Relaxed structures: Sr2AlTaO6

In Sr2AlTaO6, one Ta atom in 4 was replaced by Cr or Pd. All runs used one cell of 40 atoms, in which the atoms and the lattice relaxed.

Cr substituting for Ta in Sr2AlTaO6 (Fm-3m), 1 in 4, spin-polarized, relaxed in r2SCAN (VASP):
{"group": "Pm-3m", "cell": {"a": 7.745}, "sites": [["Al", "1a", 0, 0, 0], ["Al", "3c", 0, 0.5, 0.5], ["Cr", "1b", 0.5, 0.5, 0.5], ["O", "6e", 0, 0, 0.246], ["O", "6f", 0.2549, 0.5, 0.5], ["O", "12h", 0, 0.2565, 0.5], ["Sr", "8g", 0.2545, 0.2545, 0.2545], ["Ta", "3d", 0, 0, 0.5]]}

Cr substituting for Ta in Sr2AlTaO6 (Fm-3m), 1 in 4, spin-polarized, relaxed in PBEsol (Quantum ESPRESSO):
{"group": "Pm-3m", "cell": {"a": 7.721}, "sites": [["Al", "1a", 0, 0, 0], ["Al", "3c", 0, 0.5, 0.5], ["Cr", "1b", 0.5, 0.5, 0.5], ["O", "6e", 0, 0, 0.246], ["O", "6f", 0.2561, 0.5, 0.5], ["O", "12h", 0, 0.2564, 0.5], ["Sr", "8g", 0.2546, 0.2546, 0.2546], ["Ta", "3d", 0, 0, 0.5]]}

Pd substituting for Ta in Sr2AlTaO6 (Fm-3m), 1 in 4, spin-polarized, relaxed in r2SCAN (VASP):
{"group": "Pm-3m", "cell": {"a": 7.779}, "sites": [["Al", "1a", 0, 0, 0], ["Al", "3c", 0, 0.5, 0.5], ["O", "6e", 0, 0, 0.246], ["O", "6f", 0.245, 0.5, 0.5], ["O", "12h", 0, 0.2555, 0.5], ["Pd", "1b", 0.5, 0.5, 0.5], ["Sr", "8g", 0.2551, 0.2551, 0.2551], ["Ta", "3d", 0, 0, 0.5]]}

Pd substituting for Ta in Sr2AlTaO6 (Fm-3m), 1 in 4, spin-polarized, relaxed in PBEsol (Quantum ESPRESSO):
{"group": "Pm-3m", "cell": {"a": 7.758}, "sites": [["Al", "1a", 0, 0, 0], ["Al", "3c", 0, 0.5, 0.5], ["O", "6e", 0, 0, 0.2461], ["O", "6f", 0.2453, 0.5, 0.5], ["O", "12h", 0, 0.2554, 0.5], ["Pd", "1b", 0.5, 0.5, 0.5], ["Sr", "8g", 0.2553, 0.2553, 0.2553], ["Ta", "3d", 0, 0, 0.5]]}
